Relaxed surfaces of RbAlTe2 (I-42d)

Miller indices refer to the conventional cell with roughly a = 7.9 Å, c = 8.8 Å. A slab's termination, or an adsorbate's site, needn't be the most stable one. Unless it was free, the lattice is the bulk crystal's, which may come from another functional.

A (110) slab (6 Al, 6 Rb and 12 Te atoms), relaxed in r2SCAN+rVV10:
24
Lattice="7.2723 0 0 -1.6143 7.0908 0 0 0 31.1874" pbc="T T F"
Te -0.541 2.381 7.758
Rb 3.045 3.202 8.168
Te 0.863 6.4 9.032
Al 0.176 0.497 9.147
Te 4.455 6.506 11.012
Rb 6.394 3.547 11.275
Al 1.909 7.053 11.339
Te 2.488 2.328 11.789
Te 1.522 5.792 13.602
Al 2.675 3.506 14.149
Rb 7.179 0.031 14.307
Te 5.184 2.975 14.716
Te 1.548 2.975 16.471
Rb 3.542 0.031 16.881
Al 6.311 3.506 17.038
Te 5.158 5.792 17.586
Te 6.124 2.328 19.398
Al 5.545 7.053 19.849
Rb 2.757 3.547 19.912
Te 0.819 6.506 20.176
Al 3.812 0.497 22.04
Te 4.499 6.4 22.156
Rb -0.591 3.202 23.02
Te 3.095 2.381 23.43

A (110) slab (12 Al, 12 Rb and 24 Te atoms), relaxed in r2SCAN+rVV10 with the first 24 atoms held:
48
Lattice="9.0715 0 0 0 11.3689 0 0 0 32.9533" pbc="T T F"
Te 1.134 2.304 13.096
Te 5.67 7.989 13.096
Al 0 0 13.634
Rb 4.536 0 13.634
Rb 0 5.684 13.634
Al 4.536 5.684 13.634
Te 5.67 3.38 14.173
Te 1.134 9.065 14.173
Te 7.938 0.538 15.939
Te 3.402 6.223 15.939
Rb 2.268 2.842 16.477
Al 6.804 2.842 16.477
Al 2.268 8.527 16.477
Rb 6.804 8.527 16.477
Te 7.938 5.146 17.015
Te 3.402 10.831 17.015
Te 5.67 2.304 18.781
Te 1.134 7.989 18.781
Rb 0 0 19.319
Al 4.536 0 19.319
Al 0 5.684 19.319
Rb 4.536 5.684 19.319
Te 1.134 3.38 19.857
Te 5.67 9.065 19.857
Rb 0.219 11.189 8.453
Te 6.439 7.36 8.712
Te 0.3 3.702 8.862
Al 8.565 6.057 9.269
Te 3.377 1.028 9.6
Rb 3.723 8.954 10.276
Rb 6.198 3.013 10.565
Al 2.164 2.93 10.78
Te 0.641 7.659 10.831
Al 7.261 8.499 11.044
Te 3.428 5.196 11.294
Te 7.464 11.088 11.479
Te 7.464 5.966 21.474
Te 3.428 0.489 21.659
Al 7.261 8.554 21.91
Te 0.641 9.394 22.122
Al 2.164 2.754 22.173
Rb 6.198 2.672 22.388
Rb 3.723 8.1 22.678
Te 3.377 4.656 23.353
Al 8.565 10.996 23.685
Te 0.3 1.982 24.091
Te 6.439 9.693 24.241
Rb 0.219 5.864 24.501

A (101) slab (6 Al, 6 Rb and 12 Te atoms), relaxed in r2SCAN+rVV10 with the first 11 atoms held:
24
Lattice="7.2723 0 0 2.829 6.6995 0 0 0 32.6279" pbc="T T F"
Rb 8.079 5.359 12.645
Te 4.157 5.168 13.967
Al 1.614 1.071 14.149
Te 4.123 1.236 14.901
Al 5.25 3.482 15.653
Te 7.759 2.734 15.836
Rb 8.887 5.894 17.157
Te 4.964 4.791 17.909
Rb 2.422 1.606 18.661
Te 5.771 1.416 19.983
Al 6.058 4.018 20.165
Te 6.645 2.167 8.038
Al 7.381 4.474 8.792
Te 2.61 4.817 9.046
Al 0.72 0.498 9.583
Te 6.142 6.565 9.554
Rb 4.427 2.782 11.261
Te 7.847 1.829 11.865
Te 8.577 4.213 20.848
Al 9.582 6.478 21.827
Te 4.864 5.621 21.899
Rb 3.467 2.091 22.877
Te 6.442 0.56 24.244
Rb 7.169 4.252 24.305

A (211) slab (8 Al, 8 Rb and 16 Te atoms), relaxed in r2SCAN+rVV10 with the first 12 atoms held:
32
Lattice="7.2723 0 0 1.2146 12.0599 0 0 0 29.1676" pbc="T T F"
Te 1.735 10.281 12.229
Te 2.542 6.322 12.343
Te 6.144 3.28 12.748
Al 3.636 4.019 12.963
Al 2.829 8.486 13.799
Te 5.337 8.254 14.533
Rb 0.807 0.892 14.634
Rb 7.272 5.359 15.47
Te 3.35 4.027 15.571
Te 4.157 0.068 15.685
Te 1.701 9.086 16.091
Al 6.465 9.825 16.306
Rb 3.652 1.251 7.919
Te 6.656 4.653 8.59
Rb 2.996 5.875 8.775
Te 7.106 0.63 8.908
Te 4.48 9.715 8.859
Al 2.509 10.806 9.869
Al 7.27 2.936 10.364
Te 2.489 2.457 11.197
Rb 6.322 7.125 11.226
Rb 5.691 11.588 12.055
Al 4.444 2.22 17.129
Te 6.979 1.834 17.742
Rb 3.811 6.776 18.079
Al 1.166 3.606 18.798
Te 6.194 9.739 18.907
Te 7.041 5.694 19.04
Rb 2.942 11.329 19.214
Te 3.483 2.867 19.501
Al 7.929 8.031 19.771
Te 2.624 8.348 21.136

A (312) slab (10 Al, 10 Rb and 20 Te atoms), relaxed in r2SCAN+rVV10 with the first 11 atoms held:
40
Lattice="7.2723 0 0 -3.2287 18.1761 0 0 0 26.5681" pbc="T T F"
Te -2.708 17.675 11.545
Te 5.337 9.784 11.965
Te -1.901 13.805 12.385
Te 1.701 10.889 13.343
Rb 0.807 2.567 13.419
Rb 0 7.111 13.419
Al -0.807 11.655 13.419
Al -1.614 16.199 13.419
Te 3.35 5.821 13.763
Te 0.894 16.106 14.183
Te 4.157 1.95 14.603
Te 6.68 1.127 8.068
Te -0.226 16.219 8.27
Rb -1.579 12.682 8.928
Rb -0.748 8.17 8.957
Te 2.115 11.319 9.036
Al -2.045 17.638 9.075
Al 0.173 3.024 9.571
Te 2.68 3.207 9.917
Te 2.639 7.482 10.062
Te 6.213 4.868 10.84
Al 2.834 9.987 11.083
Rb 1.801 14.252 11.127
Rb 4.318 0.271 11.182
Al 3.576 5.332 11.182
Rb 3.052 13.659 15.398
Al 4.443 4.304 15.62
Te -2.761 17.156 15.571
Rb 3.791 8.952 15.826
Al 1.939 17.953 15.825
Te -1.262 11.921 15.986
Te -0.28 4.067 16.327
Te -0.111 8.147 16.887
Al 1.208 5.983 17.013
Al 0.684 10.625 17.027
Te 3.516 5.391 17.845
Rb -0.205 14.99 17.794
Rb 1.764 1.472 17.958
Te 2.475 11.614 18.323
Te 1.705 17.96 18.328
